Relaxed structures from a DFT study of the etch step (*O)2SiF2 + H(g) → (*O)SiF2• + *OH (H• breaking the Si-O back bond, from the O side; once the site has reacted with 1 HF) on amorphous SiO2 with 4.1 OH per nm²

They can include metastable forms, forms that only their symmetry keeps from distorting, and reference structures, such as a clean host or a free molecule. Many lattices were held, and may come from another functional. Learned potentials proposed many of the starting structures, and made any amorphous part.

A slab (2 F, 13 H, 59 O and 29 Si atoms, net moment 1 μB), relaxed in r2SCAN+rVV10 with the first 34 atoms held:
103
Lattice="12.0481 0 0 -0.1842 12.0409 0 0 0 25" pbc="T T F"
H 6.495 8.504 6
H 1.397 2.37 6.221
H 5.891 4.253 6.189
H 11.44 11.547 6.235
O 0.269 11.591 6.618
O 0.771 2.226 6.933
O 8.161 3.645 7.092
H 10.633 4.226 7.212
Si 6.606 3.958 7.436
Si 6.571 8.685 7.449
Si 0.771 0.764 7.654
O 7.192 10.182 7.744
H 2.94 4.14 7.884
Si 9.444 3.98 8.027
O 5.941 2.668 8.148
O 7.549 7.546 8.092
O 5.076 8.57 8.086
O 2.237 0.405 8.21
O 6.488 5.182 8.481
O 9.145 0.083 8.704
O 11.695 0.874 8.784
O 9.067 5.368 8.81
O 3.884 10.753 8.875
O 9.703 2.679 8.951
Si 7.654 6.183 8.968
Si 7.948 10.878 9.001
Si 3.326 0.06 9.347
Si 10.2 1.178 9.301
Si 4.285 9.267 9.312
O 8.806 9.659 9.647
O 2.968 8.441 9.835
O 6.863 11.426 10.101
O 5.329 9.28 10.562
O 2.308 11.819 10.685
Si 2.961 4.263 9.352
O 2.966 5.863 9.49
Si 5.355 2.512 9.645
O 4.479 1.149 9.658
O 4.333 3.706 10.003
O 1.733 3.564 10.184
O 7.364 6.469 10.53
O 6.631 2.626 10.622
Si 2.862 7.018 10.585
O 10.258 1.029 10.905
Si 9.268 9.532 11.197
O 1.449 6.792 11.349
O 10.816 9.908 11.388
O 4.168 7.027 11.561
Si 1.291 3.237 11.723
Si 7.152 11.568 11.709
O 11.729 3.055 11.767
O 9.004 8.059 11.78
O 9.056 3.136 11.925
Si 4.991 8.395 11.91
Si 10.385 2.189 12.037
Si 7.51 2.577 11.987
Si 7.696 7.118 11.962
O 8.374 10.567 12.073
Si 2.067 0.265 12.16
O 7.753 0.989 12.194
O 2.045 1.89 12.255
O 0.379 11.766 12.343
O 6.435 7.998 12.501
O 1.688 4.52 12.663
Si 11.639 10.406 12.682
Si 1.212 6.072 12.786
O 5.97 11.182 12.759
O 4.02 9.227 12.893
O 6.637 3.298 13.119
O 8.029 6.038 13.097
O 0.589 9.199 13.072
O 2.82 11.598 13.282
O 11.737 6.132 13.358
O 10.492 1.462 13.474
O 2.038 7.035 13.827
H 7.09 3.698 13.88
O 10.643 10.841 13.9
Si 3.445 10.272 13.985
H 7.98 9.831 14.228
Si 1.285 8.41 14.315
Si 6.138 11.047 14.382
H 8.639 2.426 14.465
Si 10.739 0.299 14.56
Si 8.249 6.174 14.704
O 7.171 9.834 14.759
Si 11.297 6.539 14.895
O 2.357 9.47 14.907
O 4.665 10.721 14.95
O 9.72 6.82 14.955
O 6.882 0.358 15.086
O 8.119 4.624 15.184
O 0.07 0.685 15.319
O 0.094 7.897 15.297
H 7.082 8.011 15.319
O 7.137 7.052 15.461
O 9.508 0.238 15.608
O 11.587 5.34 15.943
H 0.34 0.162 16.077
H 8.125 4.378 16.112
H 0.444 5.081 16.132
Si 8.052 0.576 16.172
F 7.968 2.053 16.727
F 7.618 11.693 17.421

A slab (2 F, 13 H, 59 O and 29 Si atoms, net moment 1 μB), relaxed in r2SCAN+rVV10 with the first 34 atoms held:
103
Lattice="12.0481 0 0 -0.1842 12.0409 0 0 0 25" pbc="T T F"
H 6.495 8.504 6
H 1.397 2.37 6.221
H 5.891 4.253 6.189
H 11.44 11.547 6.235
O 0.269 11.591 6.618
O 0.771 2.226 6.933
O 8.161 3.645 7.092
H 10.633 4.226 7.212
Si 6.606 3.958 7.436
Si 6.571 8.685 7.449
Si 0.771 0.764 7.654
O 7.192 10.182 7.744
H 2.94 4.14 7.884
Si 9.444 3.98 8.027
O 5.941 2.668 8.148
O 7.549 7.546 8.092
O 5.076 8.57 8.086
O 2.237 0.405 8.21
O 6.488 5.182 8.481
O 9.145 0.083 8.704
O 11.695 0.874 8.784
O 9.067 5.368 8.81
O 3.884 10.753 8.875
O 9.703 2.679 8.951
Si 7.654 6.183 8.968
Si 7.948 10.878 9.001
Si 3.326 0.06 9.347
Si 10.2 1.178 9.301
Si 4.285 9.267 9.312
O 8.806 9.659 9.647
O 2.968 8.441 9.835
O 6.863 11.426 10.101
O 5.329 9.28 10.562
O 2.308 11.819 10.685
Si 2.955 4.271 9.347
O 2.972 5.869 9.489
Si 5.348 2.519 9.649
O 4.48 1.152 9.659
O 4.326 3.712 9.998
O 1.728 3.574 10.177
O 7.333 6.467 10.524
Si 2.868 7.021 10.588
O 6.578 2.658 10.693
O 10.27 1.046 10.905
Si 9.265 9.509 11.198
O 1.453 6.792 11.347
O 10.811 9.887 11.397
O 4.171 7.034 11.568
Si 1.287 3.25 11.716
O 9.007 8.023 11.747
Si 7.151 11.522 11.71
O 11.721 3.093 11.758
O 9.044 3.148 11.902
Si 4.986 8.41 11.918
Si 10.387 2.215 12.029
Si 7.533 2.533 11.996
Si 7.677 7.122 11.954
O 8.368 10.533 12.066
Si 2.044 0.266 12.151
O 7.78 0.951 12.161
O 2.021 1.892 12.244
O 0.359 11.762 12.325
O 6.434 8.024 12.507
O 1.706 4.522 12.661
Si 11.619 10.406 12.691
Si 1.229 6.075 12.787
O 5.953 11.174 12.753
O 4 9.239 12.888
O 7.978 6.024 13.083
O 0.561 9.2 13.105
O 6.763 3.068 13.321
O 2.79 11.607 13.28
O 11.756 6.119 13.363
O 10.471 1.52 13.478
O 2.053 7.045 13.819
O 10.627 10.87 13.897
H 7.267 3.611 13.959
Si 3.427 10.284 13.982
H 6.458 1.483 14.322
Si 1.288 8.406 14.328
Si 6.076 11.232 14.397
Si 10.698 0.328 14.543
Si 8.269 6.214 14.678
O 6.612 0.708 14.9
Si 11.278 6.55 14.879
O 9.72 6.922 14.867
O 2.352 9.475 14.913
O 4.629 10.765 14.94
O 7.185 10.217 14.999
H 8.066 10.593 15.146
O 8.224 4.674 15.206
O 0.008 0.719 15.337
O 0.121 7.861 15.322
H 7.134 8.059 15.298
O 7.15 7.099 15.422
O 9.384 0.267 15.506
H 8.818 4.365 15.902
O 11.415 5.325 15.928
H 0.317 0.15 16.045
H 0.212 4.906 16.105
Si 8.461 1.459 16.173
F 9.514 2.51 16.815
F 7.753 0.788 17.424

A slab (2 F, 13 H, 59 O and 29 Si atoms, net moment 1 μB), relaxed in r2SCAN+rVV10 with the first 34 atoms held:
103
Lattice="12.0481 0 0 -0.1842 12.0409 0 0 0 25" pbc="T T F"
H 6.495 8.504 6
H 1.397 2.37 6.221
H 5.891 4.253 6.189
H 11.44 11.547 6.235
O 0.269 11.591 6.618
O 0.771 2.226 6.933
O 8.161 3.645 7.092
H 10.633 4.226 7.212
Si 6.606 3.958 7.436
Si 6.571 8.685 7.449
Si 0.771 0.764 7.654
O 7.192 10.182 7.744
H 2.94 4.14 7.884
Si 9.444 3.98 8.027
O 5.941 2.668 8.148
O 7.549 7.546 8.092
O 5.076 8.57 8.086
O 2.237 0.405 8.21
O 6.488 5.182 8.481
O 9.145 0.083 8.704
O 11.695 0.874 8.784
O 9.067 5.368 8.81
O 3.884 10.753 8.875
O 9.703 2.679 8.951
Si 7.654 6.183 8.968
Si 7.948 10.878 9.001
Si 3.326 0.06 9.347
Si 10.2 1.178 9.301
Si 4.285 9.267 9.312
O 8.806 9.659 9.647
O 2.968 8.441 9.835
O 6.863 11.426 10.101
O 5.329 9.28 10.562
O 2.308 11.819 10.685
Si 2.952 4.264 9.352
O 2.962 5.864 9.492
Si 5.35 2.516 9.646
O 4.479 1.149 9.658
O 4.324 3.706 10.001
O 1.723 3.569 10.187
O 7.357 6.477 10.524
O 6.607 2.639 10.646
Si 2.864 7.019 10.586
O 10.263 1.032 10.905
Si 9.276 9.534 11.194
O 1.451 6.798 11.352
O 10.824 9.91 11.383
O 4.169 7.028 11.563
Si 1.289 3.24 11.729
Si 7.158 11.56 11.708
O 11.729 3.049 11.79
O 9.011 8.06 11.772
O 9.05 3.139 11.904
Si 4.994 8.396 11.912
Si 10.373 2.192 12.04
Si 7.511 2.571 11.993
Si 7.701 7.122 11.954
O 8.385 10.567 12.071
Si 2.07 0.272 12.158
O 7.756 0.982 12.184
O 2.053 1.896 12.254
O 0.378 11.78 12.342
O 6.439 7.997 12.503
O 1.69 4.524 12.666
Si 11.643 10.415 12.677
Si 1.217 6.077 12.788
O 5.979 11.158 12.754
O 4.022 9.227 12.896
O 8.047 6.029 13.069
O 0.598 9.213 13.069
O 6.695 3.25 13.188
O 2.82 11.601 13.28
O 11.741 6.139 13.358
O 10.424 1.478 13.488
O 2.042 7.042 13.829
H 7.208 3.65 13.916
O 10.646 10.85 13.893
Si 3.448 10.277 13.984
Si 1.289 8.42 14.312
H 7.99 9.799 14.294
Si 6.145 11.026 14.378
Si 10.725 0.307 14.55
Si 8.29 6.114 14.672
O 7.154 9.803 14.78
Si 11.299 6.553 14.891
O 9.723 6.84 14.939
O 2.361 9.478 14.909
O 4.667 10.727 14.948
O 6.894 0.349 15.05
O 8.276 4.539 15.073
O 0.056 0.713 15.299
O 0.095 7.911 15.292
H 7.045 7.861 15.364
O 7.137 6.903 15.469
O 9.501 0.217 15.607
O 11.582 5.358 15.946
H 0.353 0.174 16.036
H 8.338 4.225 15.978
Si 8.052 0.639 16.124
H 0.436 5.089 16.131
F 8.022 2.179 16.469
H 6.08 9.097 17.302
F 7.577 11.925 17.471

A slab (2 F, 13 H, 59 O and 29 Si atoms, net moment 1 μB), relaxed in r2SCAN+rVV10 with the first 34 atoms held:
103
Lattice="12.0481 0 0 -0.1842 12.0409 0 0 0 25" pbc="T T F"
H 6.495 8.504 6
H 1.397 2.37 6.221
H 5.891 4.253 6.189
H 11.44 11.547 6.235
O 0.269 11.591 6.618
O 0.771 2.226 6.933
O 8.161 3.645 7.092
H 10.633 4.226 7.212
Si 6.606 3.958 7.436
Si 6.571 8.685 7.449
Si 0.771 0.764 7.654
O 7.192 10.182 7.744
H 2.94 4.14 7.884
Si 9.444 3.98 8.027
O 5.941 2.668 8.148
O 7.549 7.546 8.092
O 5.076 8.57 8.086
O 2.237 0.405 8.21
O 6.488 5.182 8.481
O 9.145 0.083 8.704
O 11.695 0.874 8.784
O 9.067 5.368 8.81
O 3.884 10.753 8.875
O 9.703 2.679 8.951
Si 7.654 6.183 8.968
Si 7.948 10.878 9.001
Si 3.326 0.06 9.347
Si 10.2 1.178 9.301
Si 4.285 9.267 9.312
O 8.806 9.659 9.647
O 2.968 8.441 9.835
O 6.863 11.426 10.101
O 5.329 9.28 10.562
O 2.308 11.819 10.685
Si 2.958 4.262 9.351
O 2.974 5.861 9.485
Si 5.35 2.512 9.644
O 4.48 1.15 9.656
O 4.331 3.706 10.005
O 1.731 3.561 10.183
O 7.344 6.457 10.533
Si 2.871 7.016 10.579
O 6.609 2.635 10.651
O 10.262 1.032 10.906
Si 9.221 9.525 11.216
O 1.452 6.785 11.333
O 10.765 9.908 11.424
O 4.173 7.027 11.559
Si 1.301 3.229 11.726
Si 7.107 11.555 11.712
O 11.74 3.044 11.795
O 8.997 8.03 11.762
O 9.072 3.143 11.895
Si 4.986 8.404 11.918
Si 10.392 2.182 12.048
Si 7.552 2.552 11.963
Si 7.677 7.118 11.962
Si 2.036 0.259 12.147
O 8.281 10.514 12.089
O 7.777 0.971 12.197
O 2.05 1.882 12.253
O 0.335 11.78 12.278
O 6.429 8.007 12.514
O 5.806 11.309 12.643
O 1.714 4.513 12.656
Si 11.63 10.414 12.681
Si 1.227 6.062 12.767
O 3.998 9.219 12.895
O 7.998 6.03 13.103
O 0.596 9.215 13.074
O 6.755 3.229 13.199
O 11.751 6.107 13.338
O 2.73 11.548 13.275
O 10.414 1.481 13.502
O 2.041 7.03 13.81
H 7.283 3.683 13.89
O 10.695 10.873 13.932
H 5.778 2.053 13.975
Si 3.414 10.258 13.985
Si 5.674 11.837 14.202
O 5.296 1.285 14.346
Si 1.286 8.402 14.307
Si 10.822 0.339 14.566
Si 8.299 6.131 14.691
H 4.622 7.12 14.844
Si 11.337 6.501 14.881
O 2.362 9.438 14.93
O 4.611 10.828 14.901
O 7.113 11.629 14.905
O 9.761 6.768 14.951
O 8.184 4.555 15.117
O 0.198 0.805 15.183
O 0.104 7.87 15.288
O 7.233 7.006 15.53
O 9.706 0.243 15.744
H 7.481 7.909 15.758
H 0.57 0.305 15.913
O 11.639 5.296 15.92
H 8.269 4.312 16.043
H 0.495 5.014 16.076
Si 8.191 11.451 16.056
F 8.505 9.906 16.216
F 7.632 11.934 17.443

A slab (2 F, 13 H, 59 O and 29 Si atoms, net moment 1 μB), relaxed in r2SCAN+rVV10 with the first 34 atoms held:
103
Lattice="12.0481 0 0 -0.1842 12.0409 0 0 0 25" pbc="T T F"
H 6.495 8.504 6
H 1.397 2.37 6.221
H 5.891 4.253 6.189
H 11.44 11.547 6.235
O 0.269 11.591 6.618
O 0.771 2.226 6.933
O 8.161 3.645 7.092
H 10.633 4.226 7.212
Si 6.606 3.958 7.436
Si 6.571 8.685 7.449
Si 0.771 0.764 7.654
O 7.192 10.182 7.744
H 2.94 4.14 7.884
Si 9.444 3.98 8.027
O 5.941 2.668 8.148
O 7.549 7.546 8.092
O 5.076 8.57 8.086
O 2.237 0.405 8.21
O 6.488 5.182 8.481
O 9.145 0.083 8.704
O 11.695 0.874 8.784
O 9.067 5.368 8.81
O 3.884 10.753 8.875
O 9.703 2.679 8.951
Si 7.654 6.183 8.968
Si 7.948 10.878 9.001
Si 3.326 0.06 9.347
Si 10.2 1.178 9.301
Si 4.285 9.267 9.312
O 8.806 9.659 9.647
O 2.968 8.441 9.835
O 6.863 11.426 10.101
O 5.329 9.28 10.562
O 2.308 11.819 10.685
Si 2.959 4.266 9.35
O 2.971 5.864 9.488
Si 5.347 2.513 9.642
O 4.477 1.151 9.655
O 4.333 3.71 10.003
O 1.735 3.564 10.181
O 7.341 6.459 10.529
O 6.606 2.629 10.647
Si 2.867 7.019 10.583
O 10.266 1.035 10.905
Si 9.222 9.522 11.216
O 1.448 6.793 11.338
O 10.76 9.915 11.435
O 4.168 7.031 11.564
Si 1.3 3.237 11.723
Si 7.112 11.554 11.714
O 11.737 3.062 11.775
O 9.001 8.025 11.757
O 9.067 3.151 11.872
Si 4.992 8.401 11.921
Si 10.391 2.2 12.031
Si 7.551 2.55 11.953
Si 7.686 7.107 11.961
Si 2.031 0.262 12.145
O 8.278 10.506 12.089
O 7.791 0.97 12.189
O 2.043 1.886 12.251
O 0.328 11.791 12.278
O 6.431 7.986 12.521
O 1.706 4.521 12.657
Si 11.616 10.432 12.694
O 5.826 11.309 12.664
Si 1.216 6.069 12.772
O 4.021 9.213 12.918
O 8.023 6.003 13.077
O 0.581 9.235 13.092
O 6.759 3.217 13.195
O 11.739 6.113 13.341
O 2.722 11.536 13.265
O 10.421 1.513 13.49
O 2.026 7.038 13.817
H 5.696 2.096 13.926
H 7.33 3.625 13.889
O 10.678 10.904 13.939
Si 3.414 10.259 13.99
Si 5.637 11.894 14.195
O 5.19 1.321 14.252
Si 1.271 8.41 14.315
Si 10.822 0.375 14.559
H 8.206 9.261 14.632
Si 8.332 5.985 14.665
Si 11.32 6.503 14.886
O 2.363 9.435 14.935
O 4.602 10.859 14.902
O 8.385 4.382 14.969
O 9.735 6.742 14.961
O 7.062 11.793 14.974
O 0.212 0.81 15.168
O 0.08 7.879 15.289
O 7.166 6.626 15.581
O 9.712 0.344 15.741
H 7.135 7.581 15.685
H 0.561 0.321 15.916
H 8.373 4.037 15.867
O 11.645 5.302 15.923
Si 8.162 0.424 16.097
H 0.506 5.036 16.077
F 7.757 1.943 16.299
F 7.745 11.759 17.48

A slab (2 F, 13 H, 59 O and 29 Si atoms, net moment 1 μB), relaxed in r2SCAN+rVV10 with the first 34 atoms held:
103
Lattice="12.0481 0 0 -0.1842 12.0409 0 0 0 25" pbc="T T F"
H 6.495 8.504 6
H 1.397 2.37 6.221
H 5.891 4.253 6.189
H 11.44 11.547 6.235
O 0.269 11.591 6.618
O 0.771 2.226 6.933
O 8.161 3.645 7.092
H 10.633 4.226 7.212
Si 6.606 3.958 7.436
Si 6.571 8.685 7.449
Si 0.771 0.764 7.654
O 7.192 10.182 7.744
H 2.94 4.14 7.884
Si 9.444 3.98 8.027
O 5.941 2.668 8.148
O 7.549 7.546 8.092
O 5.076 8.57 8.086
O 2.237 0.405 8.21
O 6.488 5.182 8.481
O 9.145 0.083 8.704
O 11.695 0.874 8.784
O 9.067 5.368 8.81
O 3.884 10.753 8.875
O 9.703 2.679 8.951
Si 7.654 6.183 8.968
Si 7.948 10.878 9.001
Si 3.326 0.06 9.347
Si 10.2 1.178 9.301
Si 4.285 9.267 9.312
O 8.806 9.659 9.647
O 2.968 8.441 9.835
O 6.863 11.426 10.101
O 5.329 9.28 10.562
O 2.308 11.819 10.685
Si 2.959 4.265 9.35
O 2.973 5.864 9.49
Si 5.347 2.513 9.642
O 4.478 1.15 9.655
O 4.333 3.709 10.003
O 1.735 3.565 10.184
O 7.338 6.459 10.529
O 6.606 2.631 10.648
Si 2.868 7.019 10.584
O 10.267 1.036 10.905
Si 9.222 9.523 11.216
O 1.45 6.792 11.34
O 10.761 9.915 11.436
O 4.169 7.032 11.565
Si 1.301 3.236 11.725
Si 7.112 11.556 11.713
O 11.738 3.061 11.778
O 9.002 8.025 11.756
O 9.069 3.153 11.872
Si 4.994 8.401 11.921
Si 10.392 2.199 12.033
Si 7.553 2.552 11.953
Si 7.687 7.108 11.959
Si 2.032 0.261 12.146
O 8.276 10.505 12.089
O 7.793 0.972 12.185
O 2.045 1.886 12.252
O 0.329 11.79 12.277
O 6.434 7.988 12.521
O 1.706 4.52 12.66
Si 11.619 10.431 12.694
O 5.826 11.315 12.666
Si 1.217 6.068 12.774
O 4.031 9.21 12.927
O 8.023 6.005 13.076
O 0.588 9.235 13.089
O 6.762 3.219 13.197
O 11.739 6.114 13.342
O 2.723 11.534 13.266
O 10.418 1.512 13.491
O 2.028 7.037 13.819
H 5.679 2.103 13.925
H 7.33 3.628 13.891
O 10.684 10.902 13.942
Si 3.418 10.259 13.992
O 5.172 1.328 14.246
Si 5.632 11.906 14.194
Si 1.274 8.41 14.315
Si 10.826 0.374 14.56
H 8.18 9.282 14.612
Si 8.326 6.003 14.665
Si 11.316 6.508 14.885
O 2.366 9.435 14.936
O 4.606 10.864 14.903
O 8.374 4.403 14.983
O 9.731 6.757 14.957
O 7.059 11.819 14.97
O 0.217 0.818 15.16
O 0.081 7.881 15.287
O 7.157 6.66 15.564
H 7.082 7.618 15.598
O 9.716 0.342 15.741
H 0.609 0.298 15.865
H 8.384 4.059 15.88
O 11.628 5.306 15.924
Si 8.166 0.434 16.097
H 0.484 5.011 16.059
F 7.774 1.955 16.308
F 7.738 11.763 17.476

A slab (2 F, 13 H, 59 O and 29 Si atoms, net moment 1 μB), relaxed in r2SCAN+rVV10 with the first 34 atoms held:
103
Lattice="12.0481 0 0 -0.1842 12.0409 0 0 0 25" pbc="T T F"
H 6.495 8.504 6
H 1.397 2.37 6.221
H 5.891 4.253 6.189
H 11.44 11.547 6.236
O 0.269 11.59 6.618
O 0.771 2.226 6.933
O 8.161 3.645 7.092
H 10.634 4.226 7.212
Si 6.606 3.958 7.436
Si 6.571 8.685 7.449
Si 0.771 0.764 7.654
O 7.192 10.182 7.744
H 2.94 4.14 7.884
Si 9.444 3.98 8.027
O 5.941 2.668 8.148
O 7.549 7.546 8.092
O 5.076 8.57 8.086
O 2.237 0.405 8.21
O 6.488 5.182 8.481
O 9.145 0.083 8.704
O 11.695 0.874 8.784
O 9.067 5.368 8.81
O 3.884 10.753 8.875
O 9.703 2.679 8.951
Si 7.654 6.183 8.968
Si 7.948 10.878 9
Si 3.326 0.06 9.346
Si 10.2 1.178 9.301
Si 4.285 9.267 9.312
O 8.806 9.659 9.647
O 2.968 8.441 9.835
O 6.863 11.426 10.101
O 5.329 9.28 10.562
O 2.308 11.819 10.685
Si 2.948 4.268 9.351
O 2.971 5.866 9.495
O 4.483 1.149 9.661
Si 5.349 2.519 9.652
O 4.319 3.706 10.001
O 1.717 3.576 10.185
O 7.34 6.474 10.523
Si 2.869 7.021 10.59
O 6.579 2.665 10.699
O 10.268 1.04 10.905
Si 9.273 9.519 11.194
O 1.453 6.796 11.349
O 10.82 9.905 11.378
O 4.172 7.036 11.571
Si 1.284 3.245 11.727
O 9.022 8.033 11.748
Si 7.15 11.523 11.708
O 11.723 3.059 11.797
O 9.045 3.141 11.915
Si 7.69 7.134 11.947
Si 4.991 8.41 11.92
Si 10.377 2.191 12.048
Si 7.53 2.529 12.007
O 7.789 0.947 12.15
O 8.368 10.533 12.07
Si 2.057 0.273 12.152
O 2.046 1.898 12.248
O 0.365 11.785 12.327
O 6.443 8.028 12.502
O 1.693 4.525 12.666
Si 11.643 10.412 12.667
O 5.947 11.187 12.745
Si 1.214 6.077 12.785
O 4.011 9.236 12.897
O 8.001 6.038 13.072
O 0.602 9.213 13.058
O 6.767 3.03 13.343
O 11.736 6.134 13.347
O 2.798 11.605 13.278
O 10.425 1.472 13.49
O 2.035 7.04 13.83
O 10.656 10.843 13.887
H 7.227 3.643 13.959
Si 3.434 10.285 13.987
Si 1.282 8.42 14.308
H 6.593 1.468 14.395
Si 6.083 11.227 14.389
Si 10.687 0.288 14.553
Si 8.233 6.206 14.675
O 6.677 0.658 14.939
Si 11.294 6.543 14.882
O 9.716 6.812 14.938
O 2.352 9.476 14.91
O 7.159 10.137 14.947
H 8.084 10.418 14.914
O 4.636 10.77 14.944
O 8.051 4.66 15.14
O 0.082 7.907 15.28
H 7.133 8.101 15.253
O 12.015 0.726 15.374
O 7.147 7.143 15.402
O 9.397 0.115 15.523
O 11.584 5.347 15.934
H 8.308 4.299 15.992
H 0.439 5.093 16.135
H 0.185 0.244 16.175
F 8.356 2.324 16.495
Si 8.523 0.75 16.736
F 9.462 0.675 18.029

A slab (2 F, 13 H, 59 O and 29 Si atoms, net moment 1 μB), relaxed in r2SCAN+rVV10 with the first 34 atoms held:
103
Lattice="12.0481 0 0 -0.1842 12.0409 0 0 0 25" pbc="T T F"
H 6.495 8.504 6
H 1.397 2.37 6.221
H 5.891 4.253 6.189
H 11.44 11.547 6.235
O 0.269 11.591 6.618
O 0.771 2.226 6.933
O 8.161 3.645 7.092
H 10.633 4.226 7.212
Si 6.606 3.958 7.436
Si 6.571 8.685 7.449
Si 0.771 0.764 7.654
O 7.192 10.182 7.744
H 2.94 4.14 7.884
Si 9.444 3.98 8.027
O 5.941 2.668 8.148
O 7.549 7.546 8.092
O 5.076 8.57 8.086
O 2.237 0.405 8.21
O 6.488 5.182 8.481
O 9.145 0.083 8.704
O 11.695 0.874 8.784
O 9.067 5.368 8.81
O 3.884 10.753 8.875
O 9.703 2.679 8.951
Si 7.654 6.183 8.968
Si 7.948 10.878 9.001
Si 3.326 0.06 9.347
Si 10.2 1.178 9.301
Si 4.285 9.267 9.312
O 8.806 9.659 9.647
O 2.968 8.441 9.835
O 6.863 11.426 10.101
O 5.329 9.28 10.562
O 2.308 11.819 10.685
Si 2.96 4.26 9.349
O 2.973 5.859 9.484
Si 5.35 2.512 9.643
O 4.479 1.15 9.655
O 4.333 3.707 10.005
O 1.735 3.549 10.175
O 7.35 6.452 10.534
O 6.612 2.632 10.645
Si 2.871 7.016 10.577
O 10.258 1.035 10.907
Si 9.218 9.527 11.218
O 1.45 6.782 11.327
O 10.76 9.911 11.429
O 4.171 7.028 11.56
Si 1.298 3.226 11.716
Si 7.104 11.559 11.712
O 11.735 3.051 11.78
O 8.999 8.031 11.763
O 9.066 3.151 11.893
Si 4.988 8.403 11.919
Si 10.387 2.19 12.043
Si 7.548 2.555 11.96
Si 7.684 7.114 11.964
Si 2.03 0.252 12.146
O 8.273 10.512 12.092
O 7.78 0.975 12.195
O 2.034 1.878 12.262
O 0.327 11.778 12.269
O 6.431 7.997 12.512
O 1.713 4.509 12.646
O 5.801 11.319 12.64
Si 11.623 10.417 12.687
Si 1.221 6.056 12.758
O 4.01 9.217 12.905
O 8.022 6.031 13.106
O 0.581 9.216 13.088
O 6.734 3.235 13.183
O 11.738 6.101 13.316
O 2.718 11.533 13.268
O 10.419 1.507 13.506
O 2.027 7.024 13.806
H 5.687 2.086 13.914
H 7.238 3.691 13.89
O 10.685 10.886 13.93
Si 3.408 10.253 13.991
Si 5.625 11.888 14.179
O 5.184 1.317 14.254
Si 1.279 8.399 14.312
Si 10.821 0.346 14.564
Si 8.292 6.124 14.7
H 4.629 7.025 14.75
Si 11.374 6.462 14.878
O 2.37 9.416 14.932
O 4.6 10.853 14.896
O 7.058 11.782 14.916
O 9.79 6.644 14.995
O 0.225 0.644 15.211
O 8.059 4.566 15.151
O 0.1 7.852 15.292
H 0.481 1.548 15.41
O 7.27 7.073 15.512
O 9.682 0.285 15.721
H 7.547 7.974 15.714
O 11.834 5.254 15.864
Si 8.154 11.519 16.033
H 7.974 4.365 16.086
F 8.42 9.958 16.127
H 0.589 5.384 16.373
F 7.636 11.964 17.448

A slab (2 F, 13 H, 59 O and 29 Si atoms, net moment 1 μB), relaxed in r2SCAN+rVV10 with the first 34 atoms held:
103
Lattice="12.0481 0 0 -0.1842 12.0409 0 0 0 25" pbc="T T F"
H 6.495 8.504 6
H 1.397 2.37 6.221
H 5.891 4.253 6.189
H 11.44 11.547 6.235
O 0.269 11.591 6.618
O 0.771 2.226 6.933
O 8.161 3.645 7.092
H 10.633 4.226 7.212
Si 6.606 3.958 7.436
Si 6.571 8.685 7.449
Si 0.771 0.764 7.654
O 7.192 10.182 7.744
H 2.94 4.14 7.884
Si 9.444 3.98 8.027
O 5.941 2.668 8.148
O 7.549 7.546 8.092
O 5.076 8.57 8.086
O 2.237 0.405 8.21
O 6.488 5.182 8.481
O 9.145 0.083 8.704
O 11.695 0.874 8.784
O 9.067 5.368 8.81
O 3.884 10.753 8.875
O 9.703 2.679 8.951
Si 7.654 6.183 8.968
Si 7.948 10.878 9.001
Si 3.326 0.06 9.347
Si 10.2 1.178 9.301
Si 4.285 9.267 9.312
O 8.806 9.659 9.647
O 2.968 8.441 9.835
O 6.863 11.426 10.101
O 5.329 9.28 10.562
O 2.308 11.819 10.685
Si 2.962 4.267 9.348
O 2.98 5.866 9.484
Si 5.348 2.512 9.643
O 4.477 1.151 9.653
O 4.334 3.71 10.002
O 1.736 3.568 10.178
O 7.333 6.459 10.527
Si 2.871 7.018 10.58
O 6.599 2.629 10.659
O 10.275 1.034 10.905
Si 9.212 9.516 11.22
O 1.452 6.786 11.333
O 10.75 9.915 11.445
O 4.169 7.033 11.565
Si 1.304 3.239 11.719
Si 7.106 11.552 11.714
O 11.742 3.067 11.773
O 8.996 8.016 11.754
O 9.073 3.149 11.856
Si 4.991 8.404 11.921
Si 10.398 2.2 12.03
Si 7.562 2.542 11.952
Si 7.677 7.105 11.961
Si 2.03 0.263 12.143
O 8.259 10.491 12.095
O 7.804 0.963 12.183
O 2.045 1.887 12.245
O 0.33 11.786 12.277
O 6.429 7.992 12.523
O 1.719 4.519 12.655
Si 11.614 10.431 12.698
O 5.806 11.332 12.655
Si 1.232 6.068 12.771
O 4.02 9.222 12.914
O 7.998 5.994 13.074
O 0.578 9.229 13.093
O 6.796 3.209 13.216
O 11.759 6.108 13.347
O 2.727 11.552 13.27
O 10.425 1.521 13.492
O 2.045 7.045 13.806
H 7.397 3.586 13.896
O 10.686 10.913 13.946
H 5.803 2.069 13.994
Si 3.415 10.269 13.986
Si 5.684 11.854 14.218
Si 1.283 8.41 14.312
O 5.317 1.304 14.369
Si 10.82 0.386 14.566
Si 8.377 5.972 14.646
O 8.566 4.368 14.914
Si 11.311 6.525 14.874
O 9.734 6.822 14.901
O 2.365 9.445 14.93
O 4.6 10.856 14.909
O 7.117 11.615 14.926
O 0.202 0.846 15.178
O 0.107 7.869 15.296
O 7.211 6.502 15.623
H 5.909 8.889 15.646
O 9.696 0.34 15.737
H 8.871 4.073 15.776
H 7.119 7.447 15.794
H 0.576 0.346 15.907
O 11.545 5.309 15.922
H 0.377 4.952 16.06
Si 8.179 11.574 16.111
F 8.517 10.07 16.445
F 7.771 0.171 17.421
